Relaxed surfaces of Ni3Fe7 (P4/mmm)

Miller indices refer to the conventional cell with roughly a = 2.5 Å, c = 18.1 Å. A slab's termination, or an adsorbate's site, needn't be the most stable one. Unless it was free, the lattice is the bulk crystal's, which may come from another functional.

A (110) slab (42 Fe and 18 Ni atoms, net moment 134.8 μB), relaxed in r2SCAN:
60
Lattice="3.5299 0 0 0 18.4375 0 0 0 22.9649" pbc="T T F"
Fe 1.765 3.817 6.94
Fe 1.765 14.621 6.94
Fe 1.765 7.135 7.04
Fe 1.765 11.302 7.04
Ni 1.765 0 7.098
Fe 0 1.839 7.13
Ni 0 5.473 7.121
Ni 0 12.965 7.121
Fe 0 16.598 7.13
Fe 0 9.219 7.274
Ni 0 0 8.799
Fe 1.765 1.779 8.825
Fe 0 3.699 8.82
Ni 1.765 5.462 8.83
Fe 0 7.255 8.832
Fe 0 11.182 8.832
Ni 1.765 12.976 8.83
Fe 0 14.739 8.82
Fe 1.765 16.658 8.825
Fe 1.765 9.219 8.885
Ni 1.765 0 10.588
Fe 0 1.755 10.596
Fe 1.765 3.703 10.611
Ni 0 5.472 10.594
Fe 1.765 7.241 10.604
Fe 0 9.219 10.611
Fe 1.765 11.196 10.604
Ni 0 12.965 10.594
Fe 1.765 14.735 10.611
Fe 0 16.682 10.596
Ni 0 0 12.376
Fe 1.765 1.755 12.369
Fe 0 3.703 12.354
Ni 1.765 5.472 12.371
Fe 0 7.241 12.36
Fe 1.765 9.219 12.354
Fe 0 11.196 12.36
Ni 1.765 12.965 12.371
Fe 0 14.735 12.354
Fe 1.765 16.682 12.369
Fe 0 1.779 14.14
Fe 1.765 3.699 14.145
Ni 0 5.462 14.135
Fe 1.765 7.255 14.133
Fe 0 9.219 14.08
Fe 1.765 11.182 14.133
Ni 0 12.976 14.135
Fe 1.765 14.739 14.145
Fe 0 16.658 14.14
Ni 1.765 0 14.165
Fe 1.765 9.219 15.691
Fe 1.765 1.839 15.835
Ni 1.765 5.473 15.844
Ni 1.765 12.965 15.844
Fe 1.765 16.598 15.835
Ni 0 0 15.867
Fe 0 7.135 15.925
Fe 0 11.302 15.925
Fe 0 3.817 16.025
Fe 0 14.621 16.025

A (106) slab (42 Fe and 18 Ni atoms, net moment 132.8 μB), relaxed in r2SCAN with the first 22 atoms held:
60
Lattice="2.496 0 0 0 23.7535 0 0 0 25.5005" pbc="T T F"
Fe 1.248 3.221 10.681
Fe 0 5.526 10.945
Ni 1.248 7.685 11.091
Fe 0 9.846 11.238
Fe 1.248 12.149 11.501
Ni 0 14.311 11.649
Fe 1.248 16.473 11.798
Fe 0 18.777 12.061
Ni 1.248 20.938 12.208
Fe 0 23.096 12.354
Fe 1.248 1.648 12.618
Fe 0 3.952 12.882
Ni 1.248 6.111 13.028
Fe 0 8.272 13.176
Fe 1.248 10.576 13.439
Ni 0 12.737 13.587
Fe 1.248 14.899 13.735
Fe 0 17.203 13.998
Ni 1.248 19.364 14.146
Fe 0 21.523 14.291
Fe 1.248 0.074 14.556
Fe 0 2.378 14.82
Fe 0 8.97 7.142
Ni 1.248 11.089 7.319
Fe 0 13.241 7.351
Fe 1.248 15.496 7.595
Ni 0 17.632 7.844
Fe 1.248 19.796 7.901
Fe 0 22.014 8.166
Ni 1.248 0.383 8.382
Fe 0 2.537 8.477
Fe 1.248 4.819 8.748
Fe 0 7.058 8.959
Ni 1.248 9.232 9.158
Fe 0 11.433 9.339
Fe 1.248 13.733 9.549
Ni 0 15.874 9.681
Fe 1.248 18.048 9.879
Fe 0 20.335 10.114
Ni 1.248 22.489 10.252
Fe 0 0.915 10.425
Ni 1.248 4.555 14.99
Fe 0 6.704 15.121
Fe 1.248 8.995 15.351
Ni 0 11.172 15.559
Fe 1.248 13.31 15.685
Fe 0 15.612 15.899
Ni 1.248 17.796 16.146
Fe 0 19.927 16.187
Fe 1.248 22.243 16.511
Fe 0 0.732 16.786
Ni 1.248 2.878 16.857
Fe 0 4.999 17.076
Fe 1.248 7.228 17.325
Ni 0 9.385 17.386
Fe 1.248 11.508 17.646
Fe 0 13.754 17.878
Ni 1.248 15.895 17.929
Fe 0 18.009 18.23
Fe 1.248 20.242 18.251

A (104) slab (35 Fe and 15 Ni atoms, net moment 110.5 μB), relaxed in r2SCAN with the first 19 atoms held:
50
Lattice="2.496 0 0 0 20.9672 0 0 0 24.9481" pbc="T T F"
Fe 1.248 14.061 10.616
Fe 0 11.748 10.783
Ni 1.248 9.597 11.038
Fe 0 7.449 11.293
Fe 1.248 5.135 11.46
Fe 0 2.821 11.626
Ni 1.248 0.673 11.882
Fe 0 19.489 12.136
Fe 1.248 17.176 12.303
Ni 0 15.024 12.557
Fe 1.248 12.872 12.811
Fe 0 10.56 12.978
Ni 1.248 8.409 13.233
Fe 0 6.26 13.488
Fe 1.248 3.946 13.655
Fe 0 1.633 13.821
Ni 1.248 20.451 14.077
Fe 0 18.3 14.331
Fe 1.248 15.988 14.498
Fe 1.248 7.487 7.239
Fe 0 5.223 7.293
Ni 1.248 3.074 7.543
Fe 0 0.948 7.724
Fe 1.248 19.683 7.887
Ni 0 17.54 8.211
Fe 1.248 15.386 8.369
Fe 0 13.103 8.565
Ni 1.248 10.922 8.859
Fe 0 8.774 9.062
Fe 1.248 6.355 9.311
Fe 0 4.007 9.447
Ni 1.248 1.822 9.677
Fe 0 20.646 9.953
Fe 1.248 18.349 10.137
Ni 0 16.182 10.339
Ni 0 13.864 14.778
Fe 1.248 11.69 14.975
Fe 0 9.386 15.163
Ni 1.248 7.24 15.438
Fe 0 5.044 15.661
Fe 1.248 2.642 15.838
Fe 0 0.329 16.069
Ni 1.248 19.12 16.237
Fe 0 16.94 16.55
Fe 1.248 14.64 16.75
Ni 0 12.484 16.901
Fe 1.248 10.336 17.226
Fe 0 8.098 17.39
Ni 1.248 5.96 17.564
Fe 0 3.777 17.676

A (106) slab (42 Fe and 18 Ni atoms, net moment 132.9 μB), relaxed in r2SCAN with the first 23 atoms held:
60
Lattice="2.496 0 0 0 23.7535 0 0 0 25.617" pbc="T T F"
Fe 0 3.952 10.652
Ni 1.248 6.111 10.797
Fe 0 8.272 10.945
Fe 1.248 10.576 11.208
Ni 0 12.737 11.356
Fe 1.248 14.899 11.504
Fe 0 17.203 11.768
Ni 1.248 19.364 11.915
Fe 0 21.523 12.061
Fe 1.248 0.074 12.325
Fe 0 2.378 12.589
Ni 1.248 4.537 12.735
Fe 0 6.698 12.882
Fe 1.248 9.002 13.146
Ni 0 11.164 13.294
Fe 1.248 13.326 13.442
Fe 0 15.629 13.705
Ni 1.248 17.79 13.853
Fe 0 19.949 13.998
Fe 1.248 22.254 14.262
Fe 0 0.805 14.527
Ni 1.248 2.964 14.672
Fe 0 5.125 14.82
Fe 0 11.913 7.24
Fe 1.248 14.124 7.259
Ni 0 16.218 7.574
Fe 1.248 18.33 7.605
Fe 0 20.516 7.867
Ni 1.248 22.614 8.093
Fe 0 0.998 8.179
Fe 1.248 3.274 8.516
Fe 0 5.637 8.708
Ni 1.248 7.762 8.903
Fe 0 9.912 8.947
Fe 1.248 12.183 9.316
Ni 0 14.301 9.346
Fe 1.248 16.48 9.607
Fe 0 18.775 9.821
Ni 1.248 20.92 9.954
Fe 0 23.096 10.135
Fe 1.248 1.635 10.391
Fe 1.248 7.417 15.065
Ni 0 9.595 15.258
Fe 1.248 11.736 15.394
Fe 0 14.026 15.621
Ni 1.248 16.194 15.832
Fe 0 18.315 15.925
Fe 1.248 20.62 16.184
Fe 0 22.93 16.444
Ni 1.248 1.354 16.618
Fe 0 3.485 16.755
Fe 1.248 5.685 17.041
Ni 0 7.849 17.1
Fe 1.248 9.985 17.344
Fe 0 12.235 17.595
Ni 1.248 14.398 17.654
Fe 0 16.534 17.918
Fe 1.248 18.897 18.066
Fe 0 21.15 18.388
Ni 1.248 23.237 18.441

A (104) slab (35 Fe and 15 Ni atoms, net moment 110.7 μB), relaxed in r2SCAN with the first 18 atoms held:
50
Lattice="2.496 0 0 0 20.9672 0 0 0 24.8605" pbc="T T F"
Fe 0 6.387 10.529
Ni 1.248 4.239 10.784
Fe 0 2.087 11.039
Fe 1.248 20.742 11.206
Ni 0 18.59 11.46
Fe 1.248 16.438 11.714
Fe 0 14.126 11.881
Ni 1.248 11.974 12.135
Fe 0 9.826 12.391
Fe 1.248 7.512 12.557
Fe 0 5.198 12.724
Ni 1.248 3.05 12.979
Fe 0 0.899 13.234
Fe 1.248 19.553 13.401
Ni 0 17.402 13.655
Fe 1.248 15.25 13.909
Fe 0 12.937 14.076
Ni 1.248 10.786 14.33
Ni 0 20.953 7.141
Fe 1.248 18.828 7.366
Fe 0 16.619 7.457
Ni 1.248 14.488 7.792
Fe 0 12.34 7.955
Fe 1.248 9.96 8.234
Fe 0 7.631 8.323
Ni 1.248 5.487 8.626
Fe 0 3.346 8.81
Fe 1.248 1.056 8.955
Ni 0 19.828 9.275
Fe 1.248 17.625 9.53
Fe 0 15.313 9.711
Ni 1.248 13.139 9.919
Fe 0 11.018 10.209
Fe 1.248 8.687 10.372
Fe 0 8.639 14.573
Fe 1.248 6.344 14.74
Fe 0 4.018 14.902
Ni 1.248 1.897 15.192
Fe 0 20.681 15.404
Fe 1.248 18.354 15.575
Ni 0 16.119 15.89
Fe 1.248 13.989 16.136
Fe 0 11.668 16.287
Ni 1.248 9.536 16.483
Fe 0 7.404 16.79
Fe 1.248 5.088 16.878
Fe 0 2.733 17.154
Ni 1.248 0.606 17.316
Fe 0 19.451 17.621
Fe 1.248 17.254 17.669

A (107) slab (42 Fe and 18 Ni atoms, net moment 133.3 μB), relaxed in r2SCAN:
60
Lattice="2.496 0 0 0 25.4013 0 0 0 25.944" pbc="T T F"
Fe 0 8.488 7.209
Ni 1.248 10.578 7.583
Fe 0 12.705 7.721
Fe 1.248 14.945 8.049
Ni 0 17.029 8.508
Fe 1.248 4.217 8.551
Fe 0 6.393 8.846
Fe 1.248 19.167 8.754
Ni 1.248 8.536 9.247
Fe 0 21.376 9.155
Fe 0 10.685 9.624
Ni 1.248 23.468 9.55
Fe 0 0.186 9.751
Fe 1.248 12.948 9.906
Ni 0 15.067 10.147
Fe 1.248 2.363 10.252
Fe 1.248 17.237 10.572
Fe 0 4.652 10.709
Ni 1.248 6.795 11.004
Fe 0 19.513 10.985
Ni 1.248 21.653 11.265
Fe 0 8.939 11.4
Fe 0 23.82 11.63
Fe 1.248 11.21 11.846
Fe 1.248 0.681 12.037
Ni 0 13.353 12.002
Fe 1.248 15.52 12.311
Fe 0 2.948 12.534
Ni 1.248 5.092 12.838
Fe 0 17.801 12.812
Fe 0 7.247 13.132
Ni 1.248 19.956 13.106
Fe 0 22.1 13.41
Fe 1.248 9.529 13.633
Ni 0 11.696 13.942
Fe 1.248 24.368 13.907
Fe 1.248 13.838 14.098
Fe 0 1.228 14.314
Fe 0 16.11 14.544
Ni 1.248 3.396 14.679
Ni 1.248 18.254 14.941
Fe 0 5.535 14.959
Fe 0 20.397 15.235
Fe 1.248 7.812 15.372
Fe 1.248 22.686 15.692
Ni 0 9.982 15.797
Fe 1.248 12.101 16.038
Fe 0 24.862 16.193
Fe 0 14.364 16.32
Ni 1.248 1.581 16.394
Ni 1.248 16.513 16.697
Fe 0 3.673 16.789
Fe 0 18.656 17.098
Fe 1.248 5.882 17.19
Ni 0 8.019 17.436
Fe 1.248 20.832 17.393
Fe 1.248 10.103 17.895
Fe 0 12.343 18.223
Ni 1.248 14.471 18.361
Fe 0 16.561 18.735

A (103) slab (35 Fe and 15 Ni atoms, net moment 110.9 μB), relaxed in r2SCAN:
50
Lattice="2.496 0 0 0 19.9001 0 0 0 25.2139" pbc="T T F"
Fe 0 3.344 7.155
Ni 1.248 13.423 7.18
Fe 1.248 1.155 7.451
Fe 0 11.346 7.633
Ni 0 18.955 7.973
Fe 1.248 9.069 8.1
Fe 0 6.755 8.386
Fe 1.248 16.852 8.361
Ni 1.248 4.667 8.804
Fe 0 14.651 8.866
Fe 0 2.493 9.355
Ni 1.248 12.533 9.442
Fe 1.248 0.197 9.754
Fe 0 10.39 9.95
Ni 0 17.931 10.225
Fe 1.248 8.073 10.333
Fe 0 5.788 10.686
Fe 1.248 15.885 10.805
Ni 1.248 3.68 11.15
Fe 0 13.649 11.285
Fe 0 1.556 11.622
Ni 1.248 11.547 11.757
Fe 1.248 19.171 12.029
Fe 0 9.425 12.238
Fe 1.248 7.132 12.607
Ni 0 17.082 12.607
Fe 0 4.84 12.976
Fe 1.248 14.994 13.185
Ni 1.248 2.718 13.457
Fe 0 12.708 13.592
Fe 0 0.616 13.929
Ni 1.248 10.585 14.064
Fe 1.248 18.279 14.409
Fe 0 8.477 14.528
Fe 1.248 6.191 14.881
Ni 0 16.234 14.989
Fe 0 3.874 15.264
Fe 1.248 14.068 15.459
Ni 1.248 1.732 15.771
Fe 0 11.772 15.858
Fe 0 19.514 16.348
Ni 1.248 9.598 16.41
Fe 0 7.51 16.828
Fe 1.248 17.313 16.853
Fe 1.248 5.196 17.114
Ni 0 15.21 17.241
Fe 0 2.919 17.581
Fe 1.248 13.109 17.763
Ni 1.248 0.842 18.034
Fe 0 10.921 18.059

A (102) slab (35 Fe and 15 Ni atoms, net moment 110.7 μB), relaxed in r2SCAN with the first 18 atoms held:
50
Lattice="2.496 0 0 0 19.1014 0 0 0 25.9558" pbc="T T F"
Ni 1.248 10.861 10.915
Ni 0 16.492 11.147
Ni 1.248 3.022 11.379
Fe 0 8.829 11.658
Fe 1.248 14.456 11.889
Fe 0 0.987 12.121
Fe 1.248 6.615 12.352
Fe 0 12.244 12.583
Fe 1.248 17.876 12.814
Fe 0 4.402 13.045
Ni 1.248 10.209 13.324
Ni 0 15.84 13.556
Ni 1.248 2.369 13.788
Fe 0 8.176 14.067
Fe 1.248 13.804 14.298
Fe 0 0.334 14.53
Fe 1.248 5.963 14.761
Fe 0 11.591 14.992
Fe 1.248 15.676 7.209
Fe 0 2.204 7.441
Fe 1.248 7.913 7.697
Fe 0 13.56 7.755
Fe 1.248 0.049 7.983
Fe 0 5.71 8.24
Ni 1.248 11.545 8.509
Ni 0 17.163 8.698
Ni 1.248 3.708 8.921
Fe 0 9.547 9.206
Fe 1.248 15.099 9.51
Fe 0 1.636 9.73
Fe 1.248 7.284 9.976
Fe 0 12.89 10.164
Fe 1.248 18.523 10.401
Fe 0 5.051 10.635
Fe 1.248 17.217 15.228
Fe 0 3.735 15.445
Ni 1.248 9.587 15.751
Ni 0 15.144 15.979
Ni 1.248 1.692 16.218
Fe 0 7.515 16.455
Fe 1.248 13.076 16.784
Fe 0 18.735 17.005
Fe 1.248 5.246 17.159
Fe 0 10.893 17.466
Fe 1.248 16.562 17.627
Fe 0 3.106 17.885
Ni 1.248 8.837 18.105
Ni 0 14.526 18.305
Ni 1.248 1.066 18.54
Fe 0 6.742 18.712

A (108) slab (49 Fe and 21 Ni atoms, net moment 155.4 μB), relaxed in r2SCAN with the first 25 atoms held:
70
Lattice="2.496 0 0 0 27.1786 0 0 0 25.7948" pbc="T T F"
Ni 1.248 6.029 10.908
Fe 0 24.77 10.97
Fe 1.248 16.46 11.168
Fe 0 8.147 11.363
Fe 1.248 27.014 11.56
Fe 0 18.703 11.757
Fe 1.248 10.389 11.952
Fe 0 2.079 12.15
Ni 1.248 20.821 12.211
Ni 0 12.508 12.406
Ni 1.248 4.195 12.602
Fe 0 22.937 12.663
Fe 1.248 14.626 12.861
Fe 0 6.313 13.056
Fe 1.248 25.18 13.253
Fe 0 16.869 13.45
Fe 1.248 8.555 13.645
Fe 0 0.245 13.843
Ni 1.248 18.987 13.904
Ni 0 10.674 14.1
Ni 1.248 2.361 14.295
Fe 0 21.103 14.356
Fe 1.248 12.792 14.555
Fe 0 4.479 14.749
Fe 1.248 23.346 14.946
Fe 0 7.842 7.176
Ni 1.248 26.566 7.266
Ni 0 18.358 7.48
Fe 0 1.442 7.605
Ni 1.248 9.91 7.644
Fe 1.248 20.413 7.801
Fe 0 12.019 7.962
Fe 1.248 3.611 8.151
Fe 0 22.512 8.353
Fe 1.248 14.137 8.558
Fe 0 5.751 8.697
Ni 1.248 24.559 8.826
Ni 0 16.213 9.016
Ni 1.248 7.852 9.22
Fe 0 26.668 9.305
Fe 1.248 18.336 9.494
Fe 0 9.994 9.7
Fe 1.248 1.726 9.872
Fe 0 20.569 10.071
Fe 1.248 12.221 10.247
Fe 0 3.952 10.437
Ni 1.248 22.666 10.487
Ni 0 14.339 10.687
Fe 0 15.015 15.158
Fe 1.248 6.696 15.345
Fe 0 25.567 15.525
Ni 1.248 17.157 15.62
Ni 0 8.834 15.818
Ni 1.248 0.52 16.031
Fe 0 19.283 16.031
Fe 1.248 10.951 16.228
Fe 0 2.62 16.412
Fe 1.248 21.524 16.651
Fe 0 13.161 16.874
Fe 1.248 4.81 17.077
Ni 1.248 15.267 17.258
Fe 0 23.615 17.262
Ni 0 6.913 17.438
Ni 1.248 25.691 17.598
Fe 0 17.33 17.744
Fe 1.248 8.964 17.941
Fe 0 0.542 18.148
Fe 1.248 19.498 18.182
Fe 0 11.118 18.391
Fe 1.248 2.704 18.549

A (101) slab (35 Fe and 15 Ni atoms, net moment 110.8 μB), relaxed in r2SCAN with the first 20 atoms held:
50
Lattice="2.496 0 0 0 18.6057 0 0 0 26.5074" pbc="T T F"
Fe 1.248 1.253 11.018
Fe 0 10.738 11.043
Ni 1.248 4.944 11.518
Fe 0 14.244 11.517
Fe 1.248 8.633 12.017
Ni 0 17.936 12.017
Fe 0 3.022 12.517
Ni 1.248 12.322 12.516
Fe 0 6.528 12.991
Fe 1.248 16.013 13.016
Fe 1.248 0.918 13.491
Fe 0 10.403 13.516
Ni 1.248 4.609 13.991
Fe 0 13.909 13.991
Fe 1.248 8.298 14.49
Ni 0 17.601 14.49
Fe 0 2.687 14.99
Ni 1.248 11.987 14.99
Fe 0 6.193 15.465
Fe 1.248 15.678 15.49
Ni 0 18.568 7.147
Ni 1.248 12.984 7.627
Fe 0 3.608 7.702
Fe 1.248 16.649 8.08
Fe 0 7.287 8.186
Fe 1.248 1.552 8.519
Fe 0 11.049 8.538
Ni 1.248 5.309 8.974
Fe 0 14.589 8.974
Fe 1.248 9.02 9.529
Ni 0 18.25 9.546
Fe 0 3.36 10.05
Ni 1.248 12.661 10.02
Fe 0 6.865 10.527
Fe 1.248 16.325 10.551
Fe 1.248 0.598 15.957
Fe 0 10.079 15.987
Fe 0 13.578 16.445
Ni 1.248 4.268 16.472
Fe 1.248 7.965 16.929
Ni 0 17.262 17.01
Fe 0 2.375 17.527
Ni 1.248 11.636 17.514
Fe 0 5.836 17.967
Fe 1.248 15.38 17.965
Fe 1.248 0.307 18.313
Fe 0 9.751 18.454
Fe 0 13.317 18.789
Ni 1.248 3.962 18.891
Fe 1.248 7.644 19.275

A (109) slab (49 Fe and 21 Ni atoms, net moment 155.1 μB), relaxed in r2SCAN with the first 26 atoms held:
70
Lattice="2.496 0 0 0 29.0619 0 0 0 24.9374" pbc="T T F"
Fe 0 9.334 10.525
Ni 1.248 23.866 10.526
Fe 1.248 17.644 10.815
Fe 0 3.23 10.957
Fe 0 25.952 11.101
Fe 1.248 11.538 11.243
Ni 1.248 5.316 11.531
Fe 0 19.849 11.533
Ni 0 13.627 11.821
Fe 1.248 28.158 11.821
Fe 0 7.404 12.108
Ni 1.248 21.937 12.11
Fe 1.248 15.715 12.398
Fe 0 1.301 12.54
Fe 0 24.023 12.684
Fe 1.248 9.609 12.827
Ni 1.248 3.387 13.115
Fe 0 17.919 13.117
Ni 0 11.697 13.404
Fe 1.248 26.228 13.404
Fe 0 5.475 13.692
Ni 1.248 20.007 13.694
Fe 1.248 13.786 13.982
Fe 0 28.433 14.124
Fe 0 22.093 14.268
Fe 1.248 7.679 14.41
Fe 1.248 5.036 7.226
Ni 0 19.738 7.232
Fe 0 13.407 7.515
Ni 1.248 27.894 7.489
Fe 1.248 21.773 7.679
Fe 0 7.176 7.796
Fe 0 0.866 7.901
Fe 1.248 15.529 8.079
Ni 1.248 9.208 8.408
Fe 0 23.828 8.373
Fe 1.248 2.933 8.631
Ni 0 17.555 8.663
Fe 0 11.284 8.916
Ni 1.248 25.84 8.952
Fe 1.248 19.628 9.252
Fe 0 5.133 9.389
Fe 0 27.92 9.534
Fe 1.248 13.458 9.679
Ni 1.248 7.231 9.925
Fe 0 21.808 9.96
Fe 1.248 1.049 10.225
Ni 0 15.556 10.206
Ni 1.248 1.46 14.733
Fe 0 15.987 14.705
Ni 0 9.779 15.014
Fe 1.248 24.265 14.984
Fe 0 3.552 15.254
Ni 1.248 18.12 15.283
Fe 1.248 11.869 15.548
Fe 0 26.459 15.678
Fe 0 20.218 15.892
Fe 1.248 5.713 16.019
Fe 0 14.039 16.316
Ni 1.248 28.525 16.274
Ni 0 7.781 16.521
Fe 1.248 22.305 16.585
Ni 1.248 16.114 16.811
Fe 0 1.471 16.865
Fe 1.248 9.797 17.141
Fe 0 18.15 17.336
Fe 0 24.441 17.269
Fe 1.248 3.588 17.413
Fe 0 11.917 17.714
Ni 1.248 26.474 17.728

A (115) slab (49 Fe and 21 Ni atoms, net moment 157.1 μB), relaxed in r2SCAN with the first 30 atoms held:
70
Lattice="3.5299 0 0 1.765 20.4406 0 0 0 24.5675" pbc="T T F"
Fe 1.765 1.074 10.319
Fe 3.53 5.028 10.254
Fe 3.53 13.27 10.286
Ni 1.765 17.393 10.302
Fe 1.765 9.317 10.35
Ni 3.53 2.671 11.083
Fe 1.765 6.791 11.098
Ni 3.53 10.911 11.113
Fe 1.765 15.033 11.129
Fe 3.53 18.99 11.067
Fe 1.765 4.266 11.846
Fe 3.53 0.312 11.911
Fe 3.53 8.555 11.942
Fe 1.765 12.508 11.878
Ni 3.53 16.631 11.894
Ni 1.765 1.909 12.675
Fe 3.53 6.029 12.69
Ni 1.765 10.149 12.705
Fe 3.53 14.271 12.721
Fe 1.765 18.228 12.659
Fe 3.53 3.504 13.438
Fe 1.765 7.793 13.534
Fe 3.53 11.746 13.47
Ni 1.765 15.869 13.486
Fe 3.53 19.991 13.503
Ni 3.53 1.147 14.267
Fe 1.765 5.267 14.282
Ni 3.53 9.387 14.298
Fe 1.765 13.509 14.313
Fe 3.53 17.466 14.251
Fe 1.765 2.753 7.219
Fe 3.53 6.633 7.228
Fe 1.765 11.041 7.233
Fe 3.53 14.894 7.261
Ni 1.765 19.04 7.255
Fe 1.765 0.131 7.891
Ni 3.53 4.226 7.902
Ni 3.53 12.483 7.936
Fe 1.765 16.667 7.928
Fe 1.765 8.372 7.977
Fe 1.765 5.775 8.617
Fe 3.53 1.806 8.654
Fe 3.53 10.059 8.67
Fe 1.765 14.044 8.659
Ni 3.53 18.142 8.651
Ni 1.765 3.419 9.486
Fe 3.53 7.539 9.539
Ni 1.765 11.659 9.51
Fe 3.53 15.798 9.547
Fe 1.765 19.767 9.509
Fe 1.765 2.748 15.017
Fe 3.53 7.023 15.107
Fe 1.765 10.984 15.051
Ni 3.53 15.116 15.084
Fe 1.765 19.214 15.06
Ni 1.765 0.401 15.916
Fe 3.53 4.534 15.896
Ni 1.765 8.633 15.95
Fe 3.53 12.739 15.942
Fe 1.765 16.73 15.912
Fe 3.53 1.891 16.616
Fe 1.765 6.239 16.738
Fe 3.53 10.117 16.671
Ni 1.765 14.303 16.666
Fe 3.53 18.418 16.675
Fe 1.765 3.686 17.277
Fe 1.765 11.877 17.335
Fe 3.53 15.786 17.345
Ni 1.765 19.959 17.31
Ni 3.53 7.754 17.374

A (116) slab (49 Fe and 21 Ni atoms, net moment 157 μB), relaxed in r2SCAN:
70
Lattice="3.5299 0 0 0 21.2623 0 0 0 24.6194" pbc="T T F"
Fe 0 0.832 7.217
Fe 0 11.583 7.303
Ni 1.765 4.873 7.486
Fe 1.765 15.447 7.559
Fe 0 8.895 7.815
Ni 0 19.606 7.82
Fe 1.765 2.461 7.997
Ni 1.765 13 8.089
Fe 0 6.32 8.254
Fe 0 17.162 8.311
Fe 1.765 21.078 8.583
Fe 1.765 10.521 8.663
Ni 0 3.869 8.829
Fe 0 14.51 8.911
Ni 1.765 18.563 9.131
Fe 1.765 7.926 9.217
Fe 0 1.456 9.583
Ni 0 12.083 9.602
Fe 1.765 5.409 9.812
Fe 1.765 16.177 9.911
Fe 0 20.148 10.136
Fe 0 9.652 10.24
Ni 1.765 2.988 10.409
Fe 1.765 13.627 10.499
Ni 0 17.701 10.723
Fe 0 7.097 10.805
Fe 1.765 0.573 11.115
Ni 1.765 11.193 11.102
Fe 0 4.529 11.301
Fe 0 15.305 11.483
Fe 1.765 19.265 11.598
Fe 1.765 8.794 11.78
Ni 0 2.138 11.972
Fe 0 12.756 12.012
Fe 1.765 6.236 12.31
Ni 1.765 16.867 12.31
Ni 0 10.334 12.648
Fe 0 20.978 12.607
Fe 1.765 3.677 12.839
Fe 1.765 14.469 13.021
Fe 0 18.429 13.136
Fe 0 7.943 13.318
Ni 1.765 1.279 13.518
Fe 1.765 11.899 13.505
Fe 0 5.375 13.814
Ni 0 16.033 13.897
Fe 1.765 20.107 14.12
Ni 1.765 9.484 14.21
Fe 0 2.82 14.38
Fe 0 13.586 14.483
Fe 1.765 17.558 14.709
Fe 1.765 7.063 14.807
Ni 0 0.388 15.018
Fe 0 11.016 15.037
Fe 1.765 4.546 15.403
Ni 1.765 15.171 15.489
Fe 0 19.224 15.708
Ni 0 8.603 15.79
Fe 1.765 1.951 15.957
Fe 1.765 12.656 16.036
Fe 0 16.573 16.308
Fe 0 6.152 16.365
Ni 1.765 20.734 16.531
Fe 1.765 10.011 16.623
Fe 0 3.577 16.804
Ni 0 14.128 16.8
Ni 1.765 7.599 17.134
Fe 1.765 18.288 17.061
Fe 0 0.889 17.316
Fe 0 11.64 17.403
